Relaxed surfaces of La4B6O15 (C2/c)

Miller indices refer to the conventional cell with roughly a = 12.0 Å, b = 4.4 Å, c = 19.5 Å, beta = 97.5°. A slab's termination, or an adsorbate's site, needn't be the most stable one. Unless it was free, the lattice is the bulk crystal's, which may come from another functional.

A (313) slab (48 B, 32 La and 120 O atoms), relaxed in LDA with the first 88 atoms held:
200
Lattice="8.9576 0 0 -0.8266 22.1229 0 0 0 27.5651" pbc="T T F"
La 6.401 2.061 11.539
O 2.973 8.443 11.602
O 1.272 6.81 11.712
B 2.952 3.39 11.811
O 8.413 10.61 11.803
B 5.241 13.067 11.84
O 7.697 5.388 12.006
O 1.83 15.575 11.958
B 0.894 1.881 12.063
La 7.646 8.136 12.165
O 5.92 11.835 12.163
O 5.647 20.354 12.227
O 1.707 0.709 12.28
O 1.612 3.134 12.275
O 8.298 13.724 12.344
O 3.413 4.68 12.436
B 1.934 7.941 12.443
B 0.772 10.443 12.374
La 2.51 19.089 12.358
O 3.993 2.557 12.533
B 4.645 21.419 12.527
La 4.07 10.271 12.611
O 7.239 15.636 12.626
B 5.807 18.917 12.596
O 5.794 4.103 12.694
O 5.698 6.528 12.689
O 0.932 9.005 12.743
O 0.659 17.524 12.806
La 7.891 21.224 12.805
B 6.511 5.356 12.906
O 8.667 1.849 12.963
O 4.749 13.785 13.012
B 1.338 16.293 13.129
B 4.453 3.847 13.159
O 7.124 18.75 13.166
O 6.133 0.427 13.257
La 1.005 5.176 13.43
B 8.172 14.754 13.434
O 4.733 18.485 13.431
O 3.606 20.917 13.367
O 0.796 11.292 13.611
La 4.822 16.127 13.628
O 2.384 7.39 13.701
O 2.88 12.515 13.672
La 7.443 11.785 13.938
O 0.426 15.398 13.893
O 0.922 20.522 13.864
O 2.511 16.621 13.955
La 3.128 0.613 14.135
O 7.531 9.428 14.134
B 4.093 13.158 14.131
O 8.658 6.996 14.198
O 6.957 5.362 14.308
B 8.637 1.943 14.407
O 5.14 9.162 14.399
B 1.969 11.619 14.436
O 4.424 3.941 14.602
O 7.515 14.127 14.554
B 6.579 0.434 14.659
La 4.373 6.688 14.761
O 2.647 10.388 14.759
O 2.375 18.907 14.823
O 7.297 1.687 14.871
O 5.025 12.277 14.939
O 6.566 21.384 14.876
O 0.141 3.233 15.032
B 7.619 6.493 15.039
B 6.457 8.996 14.969
La 8.195 17.642 14.954
O 0.72 1.11 15.129
B 1.373 19.972 15.122
La 0.797 8.823 15.207
O 3.967 14.188 15.222
B 2.534 17.469 15.191
O 2.521 2.655 15.29
O 2.426 5.081 15.285
O 6.617 7.558 15.338
O 6.344 16.077 15.402
La 4.619 19.777 15.4
B 3.239 3.909 15.502
O 5.394 0.401 15.559
O 1.476 12.338 15.607
B 7.023 14.846 15.725
B 1.181 2.399 15.754
O 3.851 17.303 15.762
O 2.034 21.103 15.853
La 6.69 3.729 16.026
O 0.334 19.469 15.963
O 2.127 16.794 7.832
La 7.377 8.311 8.455
O 5.996 10.05 8.505
O 0.308 15.379 8.462
B 1.616 15.838 8.594
La 2.12 18.917 8.606
O -0.269 10.095 8.794
O 3.42 21.049 8.785
O -0.047 19.403 8.891
O 4.083 8.636 9.026
O 6.263 6.234 9.185
O 2.663 11.919 9.303
O 4.799 4.456 9.37
O 1.967 6.991 9.445
B -0.297 14.604 9.422
B 6.098 4.943 9.454
La 1.852 9.508 9.531
B 5.09 9.514 9.483
O -0.085 21.87 9.51
O -0.137 13.274 9.573
O 4.935 2.086 9.656
O 2.299 15.304 9.722
La 5.422 20.651 9.735
B 4.271 3.235 9.77
B -0.029 20.346 9.945
La 7.253 11.485 9.979
B 3.765 11.835 10.023
La 3.067 0.385 10.082
B 8.866 0.669 10.101
O 7.074 4.173 10.074
O 0.134 5.477 10.073
O -0.119 7.862 10.14
O 4.004 18.751 10.108
O 4.522 10.693 10.214
O 7.544 0.409 10.27
B 0.855 6.772 10.285
O 3.044 3.257 10.386
La 4.068 6.782 10.405
O 7.94 15.289 10.391
O 5.974 8.831 10.542
O 1.663 17.485 10.474
O 0.39 1.829 10.662
B 8.009 5.045 10.695
O 1.285 20.293 10.673
B 2.371 16.282 10.796
B 4.54 17.728 10.804
O 7.805 20.072 10.801
O 4.049 12.819 10.97
La 8.248 17.675 11
O 6.172 13.902 11.084
La 1.658 13.258 11.218
O 3.829 16.645 11.201
O 4.199 21.973 11.282
O 5.797 17.986 11.35
O 1.857 10.861 11.544
B 7.314 14.584 11.538
B 4.95 13.328 16.027
O 1.449 17.051 16.021
O 6.467 9.926 16.215
O 8.065 5.939 16.283
La 1.649 14.655 16.347
O 8.435 11.268 16.364
O 6.092 14.01 16.481
La 4.016 10.238 16.565
O 8.215 15.093 16.595
O 4.46 7.84 16.764
B 7.724 10.184 16.761
B 0.936 11.631 16.769
B 5.082 0.745 16.87
O 3.744 3.961 16.903
O 2.021 7.62 16.892
O 6.29 19.081 17.023
O 1.644 10.427 17.091
O 1.089 2.533 17.179
O 4.325 12.624 17.174
La -0.762 21.13 17.16
O 5.546 5.38 17.295
B 2.452 21.14 17.281
O 7.742 17.219 17.351
O 3.426 20.05 17.425
O 4 0.312 17.492
O 6.017 1.617 17.492
B 4.225 5.121 17.465
La 1.066 5.405 17.483
O 8.26 9.161 17.458
B -0.458 16.077 17.542
B 3.336 7.567 17.62
La 5.011 16.428 17.586
B 8.82 2.555 17.795
La 6.842 7.262 17.83
O 1.007 12.608 17.843
O 8.155 3.704 17.909
O 3.443 14.638 17.992
La 1.455 18.404 18.035
B 6.992 0.846 18.112
O 3.392 6.043 18.055
B 3.604 13.309 18.143
B 7.174 18.398 18.083
O 1.339 20.921 18.121
O 8.292 1.333 18.195
O 0.644 15.994 18.262
O 6.001 21.678 18.38
O 8.181 19.276 18.539
O 3.353 8.51 18.674
O -0.114 6.863 18.78
O 3.576 17.817 18.771
La 1.186 8.995 18.959
B 1.69 12.074 18.971
O 2.999 12.533 19.103
O 6.268 17.862 19.06
La 4.887 19.601 19.11
O 1.179 11.119 19.733

A (31-1) slab (48 B, 32 La and 120 O atoms), relaxed in LDA with the first 80 atoms held:
200
Lattice="8.9576 0 0 3.9979 19.3543 0 0 0 27.318" pbc="T T F"
O 8.238 1.126 11.565
B 2.378 1.949 11.599
B 8.609 15.815 11.562
O 9.271 17.161 11.572
La 5.621 6.109 11.681
B 11.775 19.057 11.729
O 4.525 4.026 11.81
O 5.518 10.816 11.782
B 8.575 11.641 11.854
O 9.611 14.755 11.881
La 11.855 15.799 11.902
O 2.348 7.507 11.976
La 8.994 8.099 11.988
O 1.661 0.778 12.092
La 5.83 2.078 12.138
La 6.265 17.789 12.213
O 10.434 19.09 12.258
La 9.197 4.068 12.449
La 3.101 11.769 12.363
O 9.747 12.36 12.375
O 2.484 5.112 12.47
B 3.52 8.227 12.497
O 7.57 15.842 12.541
B 0.32 0.811 12.622
O 6.577 9.052 12.569
La 6.474 13.758 12.67
O 2.824 2.706 12.778
B 3.486 4.053 12.788
B 9.717 17.918 12.752
O 12.815 18.741 12.786
B 6.451 10.506 12.937
O 7.663 11.295 12.979
B 9.771 13.74 12.963
O 3.028 9.462 13.1
O 4.886 15.775 13.173
O 9.083 6.215 13.418
O 4.199 7.361 13.43
O 11.088 13.905 13.534
O 8.531 18.374 13.529
O 10.53 17.046 13.564
O 9.249 1.665 13.789
O 7.25 2.993 13.754
O 6.692 6.133 13.784
O 4.623 12.678 13.888
O 8.697 13.824 13.9
O 3.936 4.264 14.145
O 5.794 10.577 14.218
O 10.117 8.743 14.339
B 8.009 6.299 14.355
B 2.372 9.533 14.381
O 4.965 1.297 14.532
B 5.337 15.986 14.53
O 5.998 17.332 14.54
B 8.063 2.12 14.566
La 2.349 6.281 14.648
O 11.203 10.987 14.749
B 8.502 19.228 14.696
O 1.252 4.197 14.777
B 5.302 11.812 14.821
O 6.339 14.927 14.848
O 8.033 7.679 14.943
La 8.583 15.971 14.869
La 5.722 8.27 14.955
O 7.346 0.949 15.06
La 2.557 2.25 15.105
La 11.95 17.96 15.181
O 7.162 19.261 15.226
La 8.786 11.94 15.331
O 6.475 12.531 15.342
La 5.925 4.239 15.416
O 8.168 5.283 15.437
B 9.205 8.398 15.464
O 3.304 9.223 15.536
O 4.298 16.013 15.508
B 6.005 0.982 15.589
La 3.201 13.929 15.637
O 8.509 2.877 15.746
B 6.444 18.09 15.719
B 9.171 4.224 15.756
O 9.542 18.912 15.753
O 4.115 5.765 7.941
O 9.878 7.923 7.962
O 6.612 17.637 8.227
O 7.598 8.131 8.33
B 8.847 8.732 8.322
O 1.423 4.034 8.404
O 7.422 13.439 8.504
O 3.582 10.135 8.551
O 12.299 16.986 8.6
O 7.146 0.929 8.658
B 5.202 6.024 8.654
B 11.862 15.694 8.711
B 6.014 18.727 8.731
O 2.531 0.698 8.782
O 7.771 3.758 8.818
La 8.926 5.747 8.775
O 8.925 10.05 8.774
O 3.835 14.674 8.811
O 10.529 15.51 8.836
La 6.196 15.418 8.92
O 4.867 0.667 9.014
B 6.001 1.457 9.038
La 9.24 1.959 9.039
O 5.511 7.333 8.994
La 3.09 7.976 9.033
B 3.082 11.226 9.102
O 3.972 12.297 9.203
O 4.725 18.79 9.257
La 3.403 3.91 9.434
O 5.848 5.046 9.402
La 6.371 11.633 9.428
La 9.482 17.757 9.369
B 6.741 7.991 9.493
O 5.782 2.696 9.636
B 6.723 3.864 9.733
O 10.778 11.383 9.698
La 9.451 13.585 9.665
B 3.978 17.665 9.739
B 3.601 0.596 9.804
B 9.808 10.215 9.948
B 3.956 13.6 9.885
O 6.324 9.267 10.112
O 8.148 15.648 10.198
O 10.481 9.051 10.284
O 7.588 18.678 10.426
O 3.405 6.03 10.471
O 7.426 7.148 10.468
O 5.286 13.717 10.484
O 4.791 16.755 10.521
O 11.779 18.123 10.612
O 3.567 1.654 10.791
O 1.51 2.816 10.825
O 9.965 5.97 10.818
O 2.893 13.705 10.814
O 7.814 12.57 11.014
O 7.151 4.013 11.117
O 8.973 10.492 11.142
B 2.338 6.142 11.404
O 4.447 8.555 11.375
B 5.654 9.339 11.389
B 3.168 10.699 15.929
O 4.376 11.484 15.943
B 6.484 13.896 15.914
O 8.807 9.546 16.176
O 10.629 16.026 16.201
O 9.966 7.469 16.304
O 5.929 6.334 16.504
O 7.815 14.069 16.5
O 7.312 17.223 16.493
O 5.255 18.384 16.527
O 6.001 1.916 16.706
O 4.031 3.284 16.797
O 3.536 6.322 16.834
O 10.354 12.891 16.85
O 5.418 14.009 16.847
O 1.234 1.36 16.892
O 7.299 10.988 17.034
O 9.632 4.391 17.12
O 2.498 10.772 17.206
B 4.866 6.439 17.433
B 7.972 9.824 17.37
B 1.223 0.089 17.514
B 4.844 2.374 17.579
O 7.002 8.656 17.62
B 11.057 16.175 17.585
La 8.329 6.454 17.653
O 11.998 17.343 17.682
B 11.039 12.047 17.825
La 8.298 2.282 17.949
La 2.451 8.406 17.89
O 11.932 14.993 17.916
La 5.419 16.129 17.884
O 4.097 1.249 18.061
O 4.851 7.742 18.115
B 5.74 8.813 18.216
O 8.915 0.017 18.304
La 5.732 12.063 18.285
O 3.312 12.706 18.324
La 8.54 18.08 18.279
B 11.779 18.582 18.28
La 2.627 4.621 18.398
O 7.251 4.528 18.482
O 4.987 5.364 18.507
O 8.855 9.989 18.544
La 8.854 14.292 18.543
O 10.009 16.28 18.5
O 6.291 19.341 18.536
B 2.809 1.312 18.587
B 5.918 4.344 18.607
O 5.481 3.053 18.718
B 3.621 14.014 18.664
O 10.634 19.11 18.66
O 1.4 6.6 18.814
O 5.241 9.903 18.767
O 7.4 16.005 18.914
B 8.933 11.306 18.996
O 10.182 11.907 18.988
O 2.21 2.402 19.091
O 7.902 12.115 19.357
O 4.707 14.274 19.377

A (112) slab (36 B, 24 La and 90 O atoms), relaxed in LDA:
150
Lattice="6.4149 0 0 0.6909 21.3855 0 0 0 26.7121" pbc="T T F"
O 0.61 0.082 7.844
La 0.559 2.436 8.041
O 6.542 5.192 8.06
La 0.391 7.496 8.128
O 5.415 14.083 8.105
O 4.892 0.887 8.188
O 2.556 1.706 8.527
O 1.31 13.715 8.469
O 1.946 18.273 8.504
B 6.545 21.312 8.508
B 6.595 14.491 8.57
O 2.459 8.398 8.806
O 4.259 18.613 8.837
O 3.104 6.151 8.907
B 3.151 17.822 8.9
B 3.418 7.479 9.045
O 6.08 9.579 9.014
B 3.888 1.563 9.075
O 4.121 11.968 9.291
O 4.394 2.882 9.427
B 0.418 5.014 9.432
La 3.455 14.184 9.417
La 6.499 11.862 9.472
O 6.645 15.551 9.527
La 2.814 20.455 9.527
O 4.651 7.786 9.609
O 6.528 20.425 9.564
O 1.734 4.348 9.684
O 3.232 16.647 9.731
B 2.315 5.634 9.984
O 0.884 6.381 10.003
La 6.443 18.011 9.966
B 5.288 9.152 10.144
O 3.701 0.756 10.264
O 0.1 2.172 10.274
O 5.825 4.51 10.307
B 5.388 3.116 10.436
B 3.572 11.347 10.431
O 2.14 11.189 10.543
O 4.238 10.017 10.7
O 5.544 13.993 10.889
B 6.661 14.94 10.853
B 3.15 17.278 11.099
O 2.174 18.323 11.147
O 6.126 8.752 11.247
O 1.575 14.305 11.208
La 2.287 2.484 11.254
O 2.904 5.928 11.261
La 2.07 8.731 11.312
O 4.495 17.752 11.433
O 3.911 12.34 11.627
O 1.403 0.038 11.709
La 5.425 0.195 11.675
La 5.374 6.373 11.731
O 4.792 2.926 11.78
O 6.221 11.947 11.94
B 5.207 12.986 11.937
O 6.766 15.993 11.887
O 4.104 20.161 11.951
O 2.831 16.246 12.126
B 1.686 15.386 12.238
B 4.759 18.886 12.346
O 6.199 19.12 12.278
O 1.676 4.443 12.636
B 2.146 5.821 12.558
O 1.092 6.808 12.63
B 3.149 21.069 12.647
O 4.074 8.017 12.823
O 3.048 1.025 13.03
La 1.901 12.385 12.981
B 5.347 3.14 13.087
O 2.488 10.091 13.073
La 5.068 10.105 13.185
O 5.085 13.727 13.177
O 0.33 2.573 13.268
O 5.763 4.541 13.445
O 1.699 14.772 13.535
La 1.716 18.395 13.527
B 0.746 3.974 13.625
O 4.296 18.408 13.639
O 3.045 6.089 13.682
La 4.883 16.114 13.731
O 2.71 20.483 13.889
O 5.001 0.306 14.082
O 4.417 2.671 14.076
B 3.635 7.431 14.065
B 3.947 1.293 14.154
O 0.585 9.38 14.434
B 2.025 9.614 14.366
B 5.098 13.114 14.475
O 3.953 12.254 14.586
O 2.68 8.338 14.761
O 6.433 12.506 14.825
B 1.577 15.513 14.776
O 0.563 16.552 14.773
O 1.302 4.188 14.932
La 0.719 0.741 14.982
La 0.668 6.919 15.037
O 4.69 7.077 15.003
O 2.874 16.16 15.085
O 2.289 10.748 15.279
La 4.714 19.769 15.4
O 3.189 1.186 15.451
La 3.806 4.63 15.458
O 5.209 14.194 15.504
O 0.658 19.747 15.465
O 4.61 10.177 15.565
B 3.634 11.222 15.613
O 1.24 14.507 15.823
B 6.538 13.56 15.859
O 2.546 18.483 16.013
O 4.644 17.31 16.169
B 0.705 3.998 16.276
B 3.212 17.153 16.281
O 0.268 2.604 16.405
O 5.993 4.942 16.438
O 2.392 6.359 16.448
B 1.496 19.348 16.568
O 5.209 0.733 16.709
B 3.778 1.48 16.729
La 0.341 10.488 16.746
O 4.359 2.766 17.029
O 3.552 11.852 16.981
O 6.671 8.074 17.148
O 2.133 20.714 17.103
La 3.97 8.044 17.185
O 6.554 12.949 17.185
La 6.7 16.638 17.24
B 5.675 2.1 17.281
O 1.699 4.232 17.285
La 3.329 14.316 17.295
O 2.663 16.532 17.421
B 2.205 5.551 17.638
O 0.704 18.921 17.698
B 3.366 21.021 17.667
O 2.99 0.963 17.805
B 3.633 10.678 17.812
O 2.525 9.887 17.875
O 4.325 20.102 17.906
B 6.604 14.009 18.142
O 3.537 5.408 18.186
B 0.239 7.187 18.204
O 4.838 10.227 18.208
O 5.474 14.785 18.243
O 1.201 6.228 18.524
O 1.369 14.417 18.607
La 6.393 21.003 18.584
O 5.966 1.922 18.652
La 5.534 4.679 18.671
O 5.484 7.032 18.868

A (10-1) slab (48 B, 32 La and 120 O atoms), relaxed in LDA:
200
Lattice="8.8416 0 0 0 21.5466 0 0 0 26.4407" pbc="T T F"
O 2.544 5.701 8.048
O 8.508 16.474 8.048
O 2.302 1.577 8.161
O 4.85 4.97 8.228
O 8.75 12.35 8.161
O 6.202 15.744 8.228
O 4.681 1.839 8.565
O 7.129 5.621 8.586
B 1.267 5.878 8.598
B 5.739 5.945 8.586
O 6.371 12.613 8.565
O 3.923 16.394 8.586
B 0.944 16.651 8.598
B 5.313 16.718 8.586
B 3.528 4.976 8.678
O 3.356 9.579 8.738
La 1.04 10.473 8.746
B 7.524 15.749 8.678
O 7.696 20.352 8.738
La 1.17 21.246 8.746
B 7.946 4.551 8.827
O 0.468 4.711 8.768
O 7.772 9.553 8.828
La 5.537 10.429 8.793
B 3.106 15.324 8.827
O 1.743 15.485 8.768
O 3.28 20.326 8.828
La 5.515 21.202 8.793
B 3.379 1.708 8.938
B 7.673 12.481 8.938
O 0.914 7.065 9.049
O 5.409 7.154 9.029
O 1.296 17.838 9.049
O 5.643 17.927 9.029
O 7.399 3.362 9.223
O 3.653 14.135 9.223
B 7.745 2.057 9.702
B 3.307 12.83 9.702
O 0.157 1.639 9.846
O 2.053 12.412 9.846
O 3.274 4.407 9.855
O 7.778 15.181 9.855
La 3.155 7.795 10.106
La 7.897 18.569 10.106
O 6.726 1.312 10.156
La 7.584 7.735 10.158
O 4.326 12.085 10.156
La 3.468 18.508 10.158
O 3.219 1.665 10.363
O 7.833 12.438 10.363
La 5.247 3.199 10.7
La 5.805 13.973 10.7
La 1.465 3.271 10.942
O 1.518 9.625 10.854
O 5.906 9.604 10.868
La 0.745 14.044 10.942
O 0.692 20.398 10.854
O 5.146 20.378 10.868
O 1.441 7.494 11.837
O 0.77 18.268 11.837
O 5.837 7.49 11.879
O 5.215 18.263 11.879
O 6.137 5.142 12.028
B 0.965 8.898 11.98
O 3.914 8.91 12.035
B 5.342 8.883 11.992
O 8.378 8.917 12.026
O 4.915 15.916 12.028
B 1.245 19.671 11.98
O 2.674 19.69 12.026
B 5.71 19.656 11.992
O 7.138 19.684 12.035
O 7.927 3.503 12.12
O 8.35 6.015 12.08
O 3.125 14.277 12.12
O 2.702 16.789 12.08
La 7.954 0.382 12.246
La 3.098 11.155 12.246
O 1.733 5.19 12.338
O 3.912 6.077 12.337
O 0.477 15.963 12.338
O 7.14 16.851 12.337
La 3.531 0.351 12.355
O 5.51 1.706 12.449
La 7.521 11.124 12.355
O 5.542 12.479 12.449
O 1.339 1.503 12.475
O 3.488 3.604 12.471
B 7.49 4.908 12.487
O 0.871 12.277 12.475
O 7.564 14.377 12.471
B 3.562 15.681 12.487
B 0.885 6.347 12.564
B 5.355 6.279 12.583
B 1.326 17.12 12.564
B 5.697 17.052 12.583
B 3.084 5 12.819
B 7.968 15.774 12.819
O 1.549 9.498 13.22
O 5.907 9.498 13.22
O 0.662 20.271 13.22
O 5.145 20.271 13.22
B 7.968 3.222 13.621
B 3.084 13.995 13.621
B 1.326 1.876 13.877
B 5.697 1.943 13.858
B 0.885 12.649 13.877
B 5.355 12.716 13.858
B 3.562 3.314 13.954
O 7.564 4.618 13.97
O 5.542 6.516 13.992
O 0.871 6.719 13.966
B 7.49 14.087 13.954
O 3.488 15.392 13.97
O 5.51 17.289 13.992
O 1.339 17.492 13.966
O 7.14 2.145 14.104
O 0.477 3.032 14.103
La 7.521 7.872 14.086
O 3.912 12.918 14.104
O 1.733 13.806 14.103
La 3.531 18.645 14.086
La 3.098 7.84 14.195
La 7.954 18.613 14.195
O 3.125 4.719 14.32
O 7.927 15.492 14.32
O 2.702 2.207 14.361
O 4.915 3.08 14.413
O 3.914 10.085 14.406
B 5.342 10.112 14.449
O 8.378 10.079 14.415
O 8.35 12.98 14.361
O 6.137 13.853 14.413
O 2.674 20.852 14.415
B 5.71 20.886 14.449
O 7.138 20.859 14.406
B 0.965 10.098 14.461
B 1.245 20.871 14.461
O 0.77 0.728 14.604
O 5.215 0.732 14.561
O 1.441 11.501 14.604
O 5.837 11.506 14.561
La 0.745 4.952 15.499
La 1.465 15.725 15.499
O 1.518 9.371 15.586
O 5.906 9.391 15.573
O 0.692 20.144 15.586
O 5.146 20.165 15.573
La 5.805 5.023 15.741
La 5.247 15.796 15.741
O 7.833 6.558 16.077
O 3.219 17.331 16.077
La 7.897 0.427 16.335
La 3.468 0.487 16.283
O 4.326 6.91 16.285
La 3.155 11.2 16.335
La 7.584 11.261 16.283
O 6.726 17.684 16.285
O 7.778 3.815 16.585
O 2.053 6.584 16.595
O 3.274 14.588 16.585
O 0.157 17.357 16.595
B 3.307 6.166 16.739
B 7.745 16.939 16.739
O 3.653 4.861 17.218
O 7.399 15.634 17.218
O 5.643 1.068 17.412
O 1.296 1.157 17.391
O 5.409 11.842 17.412
O 0.914 11.931 17.391
B 7.673 6.514 17.502
B 3.379 17.287 17.502
B 3.106 3.671 17.614
La 5.537 8.567 17.647
O 7.772 9.443 17.613
B 7.946 14.445 17.614
La 5.515 19.34 17.647
O 3.28 20.216 17.613
O 1.743 3.511 17.673
La 1.04 8.522 17.695
O 3.356 9.417 17.702
O 0.468 14.284 17.673
La 1.17 19.296 17.695
O 7.696 20.19 17.702
B 0.944 2.344 17.842
B 7.524 3.247 17.763
B 1.267 13.118 17.842
B 3.528 14.02 17.763
B 5.313 2.278 17.854
O 3.923 2.601 17.855
O 6.371 6.383 17.876
B 5.739 13.051 17.854
O 7.129 13.375 17.855
O 4.681 17.156 17.876
O 6.202 3.252 18.213
O 4.85 14.025 18.213
O 8.75 6.645 18.28
O 2.302 17.419 18.28
O 8.508 2.521 18.392
O 2.544 13.294 18.392

A (010) slab (60 B, 40 La and 150 O atoms), relaxed in LDA with the first 132 atoms held:
250
Lattice="12.0441 0 0 -2.5094 19.3221 0 0 0 29.1628" pbc="T T F"
B 3.869 0.527 12.136
B 6.92 9.134 12.136
O 4.494 12.072 12.07
O 3.786 16.911 12.07
O 2.402 0.903 12.209
B 10.567 1.723 12.181
La 7.269 1.821 12.203
B 0.237 3.755 12.241
La 3.826 3.789 12.206
La 6.963 5.872 12.206
B 10.553 5.907 12.241
La 3.52 7.84 12.203
B 0.222 7.938 12.181
O 8.387 8.758 12.209
O 9.458 2.641 12.272
O 1.331 7.02 12.272
O 7.169 10.564 12.533
La -0.008 11.482 12.539
O 2.181 12.302 12.47
B 5.004 13.416 12.501
La 8.594 13.451 12.536
La -0.314 15.533 12.536
B 3.276 15.568 12.501
O 6.099 16.681 12.47
La 8.288 17.501 12.539
O 1.111 18.419 12.533
B 8.636 10.188 12.606
B 3.291 11.384 12.561
B 4.989 17.599 12.561
B -0.356 18.795 12.606
O -0.273 2.411 12.672
O 11.063 7.25 12.672
O 1.551 3.887 12.826
O -0.627 4.831 12.81
O 9.238 5.774 12.826
O 10.4 0.525 12.998
O 4.749 1.313 12.975
O 6.233 3.784 13.024
O 4.557 5.877 13.024
O 6.041 8.348 12.975
O 0.39 9.136 12.998
O 4.978 13.445 13.928
O 3.302 15.538 13.928
O 9.145 10.186 13.954
O 3.494 10.974 13.977
O 4.786 18.009 13.977
O -0.865 18.797 13.954
O 0.296 13.548 14.126
O -1.882 14.492 14.142
O 7.984 15.435 14.126
B 9.891 0.527 14.347
B 0.898 9.134 14.347
O -1.528 12.072 14.281
O 9.808 16.911 14.281
O 8.424 0.903 14.42
B 4.545 1.723 14.391
La 1.247 1.821 14.413
La 9.848 3.789 14.417
La 0.941 5.872 14.417
La 9.542 7.84 14.413
B 6.244 7.938 14.391
O 2.365 8.758 14.42
O 3.436 2.641 14.482
B 6.259 3.755 14.451
B 4.531 5.907 14.451
O 7.354 7.02 14.482
O 1.147 10.564 14.743
La 6.014 11.482 14.75
O 8.203 12.302 14.681
B -1.018 13.416 14.712
La 2.572 13.451 14.746
La 5.709 15.533 14.746
B 9.298 15.568 14.712
O 0.077 16.681 14.681
La 2.266 17.501 14.75
O 7.133 18.419 14.743
B 2.614 10.188 14.816
B 9.313 11.384 14.771
B -1.033 17.599 14.771
B 5.666 18.795 14.816
O 5.749 2.411 14.882
O 5.04 7.25 14.882
O 7.573 3.887 15.037
O 5.395 4.831 15.021
O 3.216 5.774 15.037
O 4.378 0.525 15.208
O 10.771 1.313 15.185
O 0.21 3.784 15.235
O 10.579 5.877 15.235
O 0.019 8.348 15.185
O 6.412 9.136 15.208
O -1.044 13.445 16.138
O 9.324 15.538 16.138
O 3.123 10.186 16.165
O 9.516 10.974 16.188
O -1.236 18.009 16.188
O 5.157 18.797 16.165
O 6.318 13.548 16.336
O 1.962 15.435 16.336
O 4.14 14.492 16.353
O 4.494 12.072 16.491
O 3.786 16.911 16.491
B 3.869 0.527 16.557
O 2.402 0.903 16.63
B 10.567 1.723 16.602
La 7.269 1.821 16.624
La 3.826 3.789 16.627
La 6.963 5.872 16.627
La 3.52 7.84 16.624
B 0.222 7.938 16.602
O 8.387 8.758 16.63
B 6.92 9.134 16.557
O 9.458 2.641 16.692
B 0.237 3.755 16.662
B 10.553 5.907 16.662
O 1.331 7.02 16.692
O 2.181 12.302 16.891
B 5.004 13.416 16.922
B 3.276 15.568 16.922
O 6.099 16.681 16.891
B 8.636 10.188 17.026
O 7.169 10.564 16.953
B 3.291 11.384 16.982
La -0.008 11.482 16.96
La 8.594 13.451 16.956
La -0.314 15.533 16.956
La 8.288 17.501 16.96
B 4.989 17.599 16.982
O 1.111 18.419 16.953
B -0.356 18.795 17.026
O -0.273 2.411 17.093
O 11.063 7.25 17.093
O -0.627 4.831 8.043
B 0.144 3.666 8.195
B 10.646 5.995 8.195
O 11.469 2.537 8.434
O -0.679 7.124 8.434
O 1.445 3.807 8.47
O 9.345 5.854 8.47
O 4.966 13.458 9.482
O 3.314 15.526 9.482
O 9.143 10.096 9.551
O 3.396 11.267 9.631
O 4.884 17.716 9.631
O -0.863 18.887 9.551
La 1.155 1.76 9.897
La 9.855 3.722 9.877
La 0.934 5.939 9.877
La 9.634 7.901 9.897
O 8.584 1.498 10.039
O 2.206 8.163 10.039
O 5.395 4.831 10.111
O 5.804 2.455 10.177
O 3.448 2.602 10.165
B 6.272 3.771 10.189
B 4.518 5.89 10.189
O 7.342 7.059 10.165
O 4.985 7.206 10.177
La 2.717 13.549 10.236
La 5.563 15.434 10.236
B 9.639 0.721 10.283
B 4.529 1.853 10.263
B 6.26 7.808 10.263
B 1.15 8.941 10.283
O 1.276 10.316 10.275
La 5.942 11.663 10.265
O 8.189 12.202 10.273
O 0.091 16.781 10.273
La 2.338 17.32 10.265
O 7.004 18.667 10.275
B 2.666 10.544 10.439
B 8.962 11.102 10.406
B -0.682 17.881 10.406
B 5.614 18.439 10.439
O 7.508 3.985 10.612
O 3.282 5.676 10.612
O 4.515 0.574 10.785
O 10.818 1.285 10.78
O 0.2 3.814 10.814
O 10.59 5.847 10.814
O -0.028 8.376 10.78
O 6.274 9.087 10.785
O 3.135 10.169 11.726
O -0.808 13.399 11.736
O 9.088 15.584 11.736
O 5.145 18.814 11.726
O 9.493 10.94 11.753
O -1.213 18.043 11.753
O 6.297 13.549 11.891
O 4.14 14.492 11.931
O 1.984 15.434 11.891
O -0.627 4.831 17.231
O 1.529 3.888 17.272
O 9.26 5.773 17.272
O 10.412 0.508 17.437
O 4.726 1.279 17.41
O 6.469 3.738 17.427
O 4.32 5.923 17.427
O 6.064 8.382 17.41
O 0.378 9.153 17.437
O 4.967 13.475 18.349
O 3.313 15.508 18.349
O 9.283 10.236 18.378
O 3.541 10.946 18.383
O 4.739 18.037 18.383
O -1.003 18.748 18.378
O 0.231 13.646 18.551
O 8.049 15.337 18.551
B 9.943 0.883 18.724
B 0.847 8.778 18.724
B 4.195 1.441 18.756
B 6.594 8.22 18.756
O 8.553 0.655 18.888
La 1.174 2.002 18.898
O 3.421 2.541 18.89
La 9.994 3.888 18.927
La 0.796 5.773 18.927
O 7.368 7.12 18.89
La 9.615 7.659 18.898
O 2.237 9.006 18.888
B 2.362 10.382 18.879
B 9.297 11.514 18.9
B -1.017 17.469 18.9
B 5.918 18.602 18.879
O -1.473 12.116 18.986
O 8.215 12.263 18.998
B -1.005 13.432 18.974
B 9.285 15.552 18.974
O 0.065 16.72 18.998
O 9.753 16.867 18.986
O 1.307 11.159 19.123
O -1.882 14.492 19.052
O 6.973 17.824 19.123
La 5.922 11.421 19.265
La 2.578 13.383 19.286
La 5.702 15.6 19.286
La 2.358 17.562 19.265
O 10.673 1.606 19.532
O 0.116 8.055 19.532
O 4.376 0.435 19.612
O 6.414 9.226 19.612
O 0.199 3.797 19.681
O 10.591 5.865 19.681
O 4.192 12.198 20.729
O 6.212 13.468 20.693
O 2.068 15.515 20.693
O 4.088 16.785 20.729
B 4.911 13.328 20.968
B 3.369 15.656 20.968
O 4.14 14.492 21.12
